Relaxed structures from a DFT study of interstitial H near the interface of orthorhombic Hf0.5Zr0.5O2(100) on amorphous SiO2

They can include metastable forms and reference structures, such as a clean host or a free molecule. Learned potentials proposed many of the starting structures, and made any amorphous part.

A periodic cell (HHf25O174Si37Zr25, net moment 1 μB), relaxed in HSE06:
262
Lattice="11.3069 0 0 0.0483 11.343 0 0 0 25.8547" pbc="T T T"
O 9.694 7.981 0.026
O 11.207 10.251 0.061
O 6.748 1.064 0.185
O 2.886 5.999 0.167
O 4.959 7.647 0.244
O 9.316 1.887 0.288
O 0.352 6.781 0.327
O 7.272 8.847 0.263
O 4.905 4.137 0.415
O 2.456 10.922 0.384
Zr 2.415 1.833 0.964
Zr 9.119 4.123 0.963
Hf 1.099 4.973 0.964
Hf 3.563 9.295 1.069
Zr 11.297 8.591 1.213
Zr 4.651 5.84 1.309
Zr 6.837 10.689 1.291
Hf 10.463 0.603 1.446
Hf 5.916 2.784 1.373
Hf 8.23 7.397 1.411
O 4.243 1.619 1.792
O 8.793 10.749 1.759
O 10.913 3.712 1.853
O 6.593 6.207 1.881
O 1.862 8.461 1.896
O 7.69 3.329 2.44
O 5.32 10.093 2.414
O 0.932 1.093 2.466
O 2.018 3.408 2.45
O 8.889 5.613 2.596
O 9.906 7.932 2.571
O 3.204 5.589 2.664
O 4.156 7.922 2.67
O 11.03 10.233 2.699
O 6.476 1.026 2.756
O 0.708 6.156 2.941
O 5.295 4.053 3.008
O 7.489 8.699 2.964
O 3.016 10.751 3.035
O 9.794 1.633 3.11
Zr 4.593 0.513 3.622
Zr 0.258 2.852 3.625
Zr 2.423 7.331 3.625
Zr 7.061 5.122 3.661
Zr 9.268 9.699 3.732
Hf 7.952 1.818 4.029
Hf 3.432 4.084 4.026
Hf 10.308 6.304 4.025
Hf 5.653 8.597 3.97
Hf 1.259 10.886 3.99
O 3.518 1.999 4.472
O 10.353 4.252 4.53
O 5.841 6.544 4.481
O 1.263 8.803 4.512
O 8.113 11.111 4.537
O 0.518 1.288 5.033
O 5.074 10.351 5.033
O 7.306 3.567 5.065
O 2.762 5.823 5.124
O 9.579 8.1 5.061
O 1.689 3.556 5.238
O 8.481 5.831 5.228
O 3.959 8.086 5.272
O 10.725 10.383 5.279
O 6.206 1.301 5.35
O 4.697 4.274 5.715
O 0.197 6.543 5.718
O 6.979 8.834 5.668
O 2.487 11.102 5.716
O 9.184 2.038 5.757
Zr 2.314 1.807 6.289
Zr 9.113 4.09 6.305
Zr 4.58 6.352 6.288
Zr 0.082 8.637 6.276
Zr 6.861 10.895 6.293
Hf 10.37 0.642 6.615
Hf 8.127 7.437 6.596
Hf 3.656 9.689 6.617
Hf 5.863 2.889 6.669
Hf 1.369 5.144 6.662
O 6.43 6.257 7.117
O 1.927 8.584 7.139
O 4.137 1.766 7.196
O 10.949 4.002 7.177
O 8.681 10.858 7.185
O 0.829 1.148 7.595
O 9.897 7.971 7.644
O 7.63 3.451 7.722
O 3.149 5.677 7.693
O 5.41 10.252 7.655
O 8.777 5.706 7.846
O 11.037 10.232 7.831
O 1.99 3.411 7.942
O 4.274 7.999 7.873
O 6.523 1.178 7.99
O 0.763 6.291 8.339
O 7.526 8.593 8.321
O 9.778 1.779 8.422
O 5.249 3.983 8.42
O 3.075 10.843 8.371
Zr 6.945 5.237 8.915
Zr 2.505 7.449 8.883
Zr 9.228 9.754 8.888
Zr 4.747 0.656 8.965
Zr 0.182 2.899 8.952
Hf 1.226 10.838 9.149
Hf 10.216 6.436 9.182
Hf 5.71 8.724 9.29
Hf 7.938 1.945 9.355
Hf 3.429 4.055 9.352
O 5.713 6.632 9.687
O 1.221 8.788 9.658
O 10.325 4.376 9.83
O 3.546 1.988 9.999
O 8.314 11.3 9.979
O 0.649 1.234 10.101
O 9.61 8.176 10.231
O 5.176 10.489 10.245
O 2.739 5.846 10.255
O 7.311 3.727 10.412
O 8.422 5.993 10.401
O 10.724 10.398 10.365
O 3.9 8.222 10.548
O 6.205 1.475 10.637
O 1.614 3.562 10.629
O 7.032 8.984 10.939
O 4.671 4.33 11.048
O 11.323 6.577 11.011
O 9.169 2.236 11.143
O 2.277 10.867 11.119
Zr 4.462 6.427 11.446
Zr 0.132 8.687 11.447
Zr 2.18 1.57 11.514
Zr 9.049 4.301 11.495
Hf 9.984 0.432 11.666
Zr 6.742 10.988 11.686
Hf 8.239 7.583 11.832
Hf 1.235 5.285 11.852
Hf 5.91 3.07 12.111
O 6.39 6.41 12.152
O 1.821 8.267 12.289
Hf 3.354 9.525 12.315
O 10.867 4.013 12.518
O 0.273 1.505 12.598
O 8.455 11.153 12.598
O 3.007 5.842 12.828
O 9.893 8.21 12.881
O 10.961 10.355 12.944
O 3.463 1.015 12.971
O 8.783 5.832 12.989
O 6.078 1.294 13.138
O 5.166 10.422 13.083
O 7.454 3.842 13.228
O 4.623 7.77 13.177
O 1.892 3.297 13.273
Si 0.281 2.888 13.411
O 7.294 8.319 13.523
O 4.53 3.441 13.57
Si 6.113 7.272 13.565
Si 4.786 0.533 13.783
O 0.804 5.871 13.77
Si 10.333 9.303 14.021
Si 7.815 5.187 14.143
O 2.71 9.881 14.179
Si 2.278 6.147 14.319
Si 3.164 3.53 14.383
O 6.492 6.057 14.609
O 0.306 8.749 14.817
O 11.036 2.684 14.865
O 9.204 9.613 15.135
O 2.896 4.911 15.168
O 2.53 7.463 15.193
Si 1.875 8.95 15.181
O 4.754 0.689 15.409
O 2.863 2.376 15.48
O 8.688 5.01 15.486
O 0.352 0.304 15.993
Si 11.055 1.778 16.2
Si 4.098 1.844 16.37
O 5.057 3.158 16.541
O 9.515 7.367 16.46
O 9.502 1.594 16.6
Si 9.214 8.956 16.632
Si 9.399 5.783 16.731
O 1.785 9.565 16.697
O 10.792 5.024 17.061
Si 0.548 10.502 17.154
O 0.534 2.647 17.311
O 7.487 3.073 17.339
O 7.792 9.158 17.434
O 10.454 9.691 17.394
Si 6.028 3.584 17.76
O 3.668 1.407 17.876
Si 8.695 2.172 17.868
Si 11.075 3.821 18.123
O 8.615 5.578 18.112
O 6.082 5.16 18.155
O 0.857 11.329 18.514
O 8.095 0.938 18.699
O 9.73 3.102 18.707
Si 7.078 8.92 18.9
Si 7.322 5.814 19.01
O 5.545 2.752 19.055
O 5.465 9.064 19.192
Si 4.239 1.851 19.345
O 0.653 4.332 19.343
O 7.305 7.385 19.298
O 1.279 6.892 19.697
O 7.791 9.959 19.912
Si 8.454 0.057 19.999
Si 0.319 10.937 19.987
O 4.691 0.536 20.14
O 0.567 9.363 20.068
O 10.073 11.227 20.118
O 3.285 2.66 20.392
O 7.45 5.065 20.427
Si 1.159 5.43 20.38
O 3.089 8.709 20.42
Si 1.553 8.225 20.577
Si 4.693 8.794 20.616
O 2.627 5.088 20.923
O 0.993 0.415 21.156
O 5.071 4.35 21.239
O 7.989 0.878 21.284
Si 3.557 3.897 21.439
O 5.204 7.452 21.367
Si 4.681 0.168 21.72
Si 6.578 4.614 21.706
O 0.189 5.52 21.678
O 5.057 9.942 21.701
O 1.065 7.939 22.099
O 7.225 3.255 22.264
O 3.261 0.426 22.385
Si 7.238 1.661 22.44
O 5.746 1.058 22.543
Si 1.688 0.638 22.58
O 6.506 5.769 22.84
Si 0.46 6.622 22.842
Si 5.476 7.021 22.906
O 3.34 3.656 23.031
H 9.222 9.642 23.097
O 1.376 2.111 23.173
O 4.104 6.676 23.668
O 10.412 6.765 23.701
O 1.237 10.905 23.693
O 8.079 1.403 23.802
O 6.181 8.216 23.765
O 1.628 6.223 23.865
Si 2.488 2.838 24.145
Si 2.842 6.941 24.678
O 3.296 1.733 24.981
O 2.684 8.468 25.178
Si 7.934 1.905 25.303
Si 10.201 6.441 25.291
Si 5.891 8.675 25.268
Si 1.147 11.089 25.279
O 1.861 3.573 25.504
O 10.689 4.799 25.548
O 7.448 3.404 25.665
O 5.221 10.098 25.652
O 0.593 1.21 25.799
O 8.652 5.896 25.84

A periodic cell (HHf25O174Si37Zr25, charge -1), relaxed in HSE06:
262
Lattice="11.3069 0 0 0.0483 11.343 0 0 0 25.8547" pbc="T T T"
O 9.699 7.952 0.039
O 6.437 1.154 0.143
O 11.225 10.216 0.066
O 2.882 5.987 0.152
O 4.95 7.629 0.23
O 0.355 6.751 0.319
O 7.261 8.814 0.3
O 9.333 1.892 0.383
O 4.924 4.168 0.377
O 2.472 10.914 0.38
Zr 9.1 4.042 0.901
Zr 2.423 1.813 0.957
Hf 1.089 4.95 0.962
Hf 3.6 9.301 1.072
Zr 6.887 10.781 1.142
Zr 11.32 8.555 1.218
Hf 5.946 2.814 1.325
Zr 4.649 5.839 1.306
Hf 10.463 0.558 1.448
Hf 8.243 7.367 1.425
O 4.232 1.649 1.81
O 10.917 3.699 1.853
O 6.592 6.187 1.872
O 1.892 8.447 1.894
O 8.786 10.702 1.873
O 2.02 3.389 2.45
O 5.402 10.084 2.357
O 0.94 1.067 2.454
O 7.699 3.343 2.462
O 8.895 5.608 2.602
O 9.938 7.913 2.577
O 6.519 1.033 2.715
O 3.189 5.578 2.651
O 4.181 7.913 2.666
O 11.057 10.196 2.706
O 0.714 6.151 2.939
O 5.29 4.078 3.004
O 3.055 10.723 3.015
O 9.814 1.607 3.129
O 7.539 8.558 3.053
Zr 4.642 0.506 3.569
Zr 0.256 2.835 3.607
Zr 7.074 5.118 3.646
Zr 2.44 7.318 3.614
Zr 9.266 9.679 3.729
Hf 5.684 8.592 3.944
Hf 7.964 1.812 4.016
Hf 3.444 4.062 4.003
Hf 10.31 6.291 4.012
Hf 1.284 10.866 3.971
O 3.536 1.97 4.467
O 10.363 4.236 4.534
O 5.84 6.533 4.49
O 1.284 8.787 4.513
O 8.122 11.102 4.558
O 0.537 1.266 5.022
O 5.092 10.344 5.01
O 7.315 3.558 5.07
O 2.778 5.806 5.116
O 9.599 8.076 5.077
O 1.7 3.538 5.234
O 8.489 5.818 5.233
O 6.211 1.296 5.329
O 3.968 8.078 5.264
O 10.738 10.366 5.274
O 4.7 4.256 5.715
O 0.214 6.527 5.717
O 6.981 8.827 5.693
O 2.494 11.078 5.712
O 9.195 2.028 5.761
Zr 2.331 1.787 6.264
Zr 9.125 4.079 6.293
Zr 4.596 6.34 6.263
Zr 0.096 8.62 6.261
Zr 6.873 10.889 6.276
Hf 10.385 0.625 6.595
Hf 1.385 5.128 6.645
Hf 8.14 7.426 6.585
Hf 3.675 9.674 6.595
Hf 5.876 2.88 6.652
O 6.441 6.243 7.118
O 1.942 8.572 7.138
O 4.151 1.752 7.19
O 10.962 3.991 7.176
O 8.692 10.848 7.189
O 0.838 1.137 7.584
O 9.909 7.963 7.648
O 5.418 10.243 7.647
O 7.64 3.442 7.723
O 3.16 5.665 7.689
O 8.79 5.695 7.844
O 11.052 10.218 7.822
O 2.005 3.396 7.937
O 4.288 7.988 7.867
O 6.537 1.167 7.98
O 0.775 6.279 8.336
O 7.539 8.579 8.332
O 9.79 1.767 8.424
O 5.261 3.972 8.418
O 3.087 10.835 8.365
Zr 4.755 0.647 8.946
Zr 0.193 2.889 8.935
Zr 6.953 5.23 8.901
Zr 2.515 7.439 8.865
Zr 9.242 9.745 8.874
Hf 1.238 10.829 9.131
Hf 10.227 6.43 9.171
Hf 7.948 1.938 9.34
Hf 3.439 4.051 9.333
Hf 5.72 8.718 9.276
O 5.719 6.625 9.686
O 1.234 8.778 9.655
O 10.335 4.367 9.825
O 3.56 1.981 9.994
O 8.327 11.293 9.983
O 0.667 1.223 10.09
O 9.62 8.169 10.232
O 5.191 10.482 10.235
O 2.749 5.839 10.251
O 7.319 3.72 10.408
O 8.43 5.987 10.394
O 10.735 10.391 10.354
O 3.908 8.217 10.549
O 6.217 1.469 10.63
O 1.623 3.554 10.621
O 7.036 8.976 10.944
O 4.679 4.324 11.043
O 11.334 6.57 11.005
O 9.176 2.231 11.138
O 2.29 10.857 11.113
Zr 4.473 6.421 11.436
Zr 0.141 8.681 11.434
Zr 2.19 1.563 11.496
Zr 9.059 4.294 11.48
Hf 9.984 0.424 11.649
Zr 6.752 10.982 11.673
Hf 1.247 5.277 11.837
Hf 8.247 7.576 11.821
Hf 5.918 3.063 12.093
O 6.4 6.402 12.148
O 1.824 8.262 12.293
Hf 3.359 9.516 12.304
O 10.875 4.009 12.509
O 0.278 1.499 12.586
O 8.463 11.146 12.596
O 3.014 5.839 12.822
O 9.9 8.206 12.875
O 10.971 10.352 12.931
O 3.466 1.01 12.966
O 8.791 5.824 12.978
O 6.083 1.288 13.13
O 5.169 10.415 13.074
O 7.459 3.832 13.221
O 4.631 7.76 13.176
O 1.899 3.293 13.26
Si 0.289 2.881 13.395
O 7.306 8.306 13.525
O 4.537 3.434 13.562
Si 6.122 7.263 13.559
Si 4.79 0.526 13.77
O 0.809 5.865 13.761
Si 10.338 9.305 14.006
Si 7.82 5.179 14.127
O 2.718 9.874 14.178
Si 2.281 6.143 14.309
Si 3.17 3.526 14.369
O 6.498 6.045 14.603
O 0.304 8.752 14.815
O 11.047 2.685 14.852
O 9.207 9.629 15.116
O 2.901 4.906 15.158
O 2.524 7.457 15.193
Si 1.874 8.948 15.175
O 4.754 0.68 15.399
O 2.86 2.371 15.466
O 8.698 5.009 15.47
O 0.356 0.311 15.991
Si 11.058 1.786 16.19
Si 4.096 1.837 16.355
O 9.496 7.381 16.445
O 5.055 3.151 16.516
O 9.504 1.604 16.584
Si 9.202 8.973 16.611
Si 9.396 5.794 16.712
O 1.778 9.566 16.694
O 10.791 5.043 17.05
Si 0.542 10.506 17.15
O 0.53 2.663 17.302
O 7.482 3.073 17.318
O 7.774 9.192 17.4
O 10.443 9.698 17.381
Si 6.022 3.587 17.733
O 3.668 1.407 17.863
Si 8.692 2.178 17.852
Si 11.066 3.836 18.11
O 6.07 5.168 18.103
O 8.606 5.583 18.087
O 0.84 11.336 18.511
O 8.098 0.941 18.68
O 9.721 3.115 18.688
Si 7.056 8.947 18.866
O 5.537 2.768 19.034
Si 7.3 5.833 18.963
O 7.278 7.405 19.228
O 5.446 9.089 19.179
Si 4.237 1.861 19.334
O 0.634 4.349 19.335
O 1.279 6.903 19.695
O 7.783 9.964 19.885
Si 8.438 0.067 19.992
Si 0.304 10.941 19.987
O 4.694 0.551 20.13
O 0.561 9.367 20.054
O 10.057 11.228 20.119
O 3.276 2.67 20.371
O 7.419 5.111 20.387
Si 1.137 5.443 20.38
O 3.084 8.723 20.429
Si 1.546 8.235 20.58
Si 4.69 8.814 20.615
O 2.595 5.085 20.929
O 0.975 0.413 21.158
O 5.038 4.39 21.197
O 7.948 0.879 21.263
Si 3.541 3.902 21.429
O 5.212 7.473 21.358
Si 4.683 0.188 21.716
Si 6.55 4.637 21.66
O 0.16 5.541 21.668
O 5.065 9.963 21.693
O 1.042 7.953 22.095
O 7.204 3.273 22.159
O 3.25 0.425 22.36
Si 7.228 1.696 22.429
O 5.729 1.093 22.536
Si 1.68 0.633 22.581
O 6.491 5.768 22.815
Si 0.446 6.631 22.844
Si 5.474 7.027 22.899
O 3.341 3.644 23.019
O 1.371 2.109 23.165
O 4.093 6.694 23.647
O 10.402 6.762 23.705
O 1.243 10.893 23.691
O 8.087 1.506 23.756
O 1.628 6.228 23.846
O 6.208 8.192 23.766
Si 2.488 2.828 24.14
Si 2.837 6.943 24.677
O 3.291 1.714 24.964
O 2.672 8.466 25.179
Si 10.19 6.413 25.294
Si 5.905 8.648 25.271
Si 1.155 11.065 25.282
Si 7.941 1.59 25.356
H 8.245 0 25.478
O 1.867 3.559 25.499
O 10.692 4.774 25.529
O 5.217 10.071 25.597
O 7.497 3.232 25.704
O 0.59 1.182 25.794
O 8.642 5.865 25.826
